Relaxed surfaces of ThGa3 (P63/mmc)

Miller indices refer to the conventional cell with roughly a = 6.5 Å, c = 4.5 Å. A slab's termination, or an adsorbate's site, needn't be the most stable one. Unless it was free, the lattice is the bulk crystal's, which may come from another functional.

A (0001) slab (18 Ga and 6 Th atoms), relaxed in r2SCAN:
24
Lattice="6.4899 0 0 -3.245 5.6204 0 0 0 26.8949" pbc="T T F"
Ga 1.379 0.796 7.618
Ga 5.111 0.796 7.618
Ga 3.245 4.028 7.618
Th 0 3.747 7.918
Ga 0 1.555 9.988
Th 3.245 1.873 10.014
Ga -1.898 4.843 9.988
Ga 1.898 4.843 9.988
Ga 1.352 0.78 12.279
Ga 5.138 0.78 12.279
Th 0 3.747 12.294
Ga 3.245 4.06 12.279
Ga 0 1.561 14.616
Th 3.245 1.873 14.601
Ga -1.893 4.84 14.616
Ga 1.893 4.84 14.616
Ga 1.346 0.777 16.907
Ga 5.143 0.777 16.907
Th 0 3.747 16.881
Ga 3.245 4.066 16.907
Th 3.245 1.873 18.977
Ga 0 1.593 19.277
Ga -1.866 4.824 19.277
Ga 1.866 4.824 19.277

A (10-11) slab (18 Ga and 6 Th atoms), relaxed in r2SCAN:
24
Lattice="6.4899 0 0 3.245 7.2062 0 0 0 25.4018" pbc="T T F"
Ga 4.599 7.115 7.972
Ga 8.381 7.115 7.972
Ga 6.49 2.046 8.796
Ga 3.245 5.145 9.03
Th 3.245 2.082 9.061
Th 6.49 5.058 9.554
Ga 1.378 0.068 10.589
Ga 5.112 0.068 10.589
Ga 1.326 2.71 11.343
Ga 5.164 2.71 11.343
Th 3.245 4.981 12.362
Ga 6.49 4.803 12.642
Ga 6.49 0.842 12.76
Th 3.245 0.665 13.04
Ga 1.326 2.935 14.059
Ga 5.164 2.935 14.059
Ga 5.112 5.578 14.813
Ga 7.868 5.578 14.813
Th 6.49 0.587 15.848
Th 3.245 3.563 16.341
Ga 3.245 0.5 16.372
Ga 6.49 3.6 16.606
Ga 5.136 5.736 17.43
Ga 7.844 5.736 17.43

A (10-10) slab (18 Ga and 6 Th atoms), relaxed in r2SCAN:
24
Lattice="4.51 0 0 0 6.4899 0 0 0 30.6078" pbc="T T F"
Ga 1.127 0 7.987
Th 1.127 3.245 8.149
Ga 3.382 1.327 8.774
Ga 3.382 5.163 8.774
Ga 1.127 1.354 10.494
Ga 1.127 5.135 10.494
Ga 3.382 0 11.265
Th 3.382 3.245 11.572
Th 1.127 0 13.444
Ga 1.127 3.245 13.715
Ga 3.382 1.877 14.519
Ga 3.382 4.613 14.519
Ga 1.127 1.877 16.089
Ga 1.127 4.613 16.089
Ga 3.382 3.245 16.893
Th 3.382 0 17.163
Th 1.127 3.245 19.036
Ga 1.127 0 19.343
Ga 3.382 1.354 20.114
Ga 3.382 5.135 20.114
Ga 1.127 1.327 21.834
Ga 1.127 5.163 21.834
Th 3.382 3.245 22.458
Ga 3.382 0 22.621

A (20-21) slab (30 Ga and 10 Th atoms), relaxed in r2SCAN:
40
Lattice="6.4899 0 0 3.245 10.6277 0 0 0 26.0583" pbc="T T F"
Ga 3.245 1.391 7.751
Ga 4.653 6.271 8.094
Ga 8.327 6.271 8.094
Th 6.49 1.138 8.281
Ga 1.899 3.595 8.315
Ga 4.591 3.595 8.315
Ga 3.245 8.614 8.295
Th 6.49 8.834 8.568
Ga 3.245 4.981 10.231
Th 6.49 4.871 10.468
Ga 4.594 10.103 10.541
Ga 8.386 10.103 10.541
Ga 4.623 7.355 10.612
Ga 8.357 7.355 10.612
Th 3.245 1.978 10.95
Ga 6.49 1.837 11.162
Ga 3.245 8.789 12.515
Th 6.49 8.643 12.809
Ga 1.354 3.336 12.991
Ga 5.136 3.336 12.991
Ga 1.354 0.491 13.068
Ga 5.136 0.491 13.068
Th 3.245 5.812 13.249
Ga 6.49 5.666 13.543
Ga 6.49 1.99 14.897
Th 3.245 1.85 15.108
Ga 5.112 7.101 15.447
Ga 7.868 7.101 15.447
Ga 1.349 4.352 15.518
Ga 5.141 4.352 15.518
Th 3.245 9.584 15.59
Ga 6.49 9.474 15.828
Th 3.245 5.621 17.49
Ga 1.899 0.233 17.744
Ga 4.591 0.233 17.744
Th 6.49 2.689 17.777
Ga 6.49 5.842 17.763
Ga 5.082 8.184 17.964
Ga 7.898 8.184 17.964
Ga 3.245 2.436 18.308
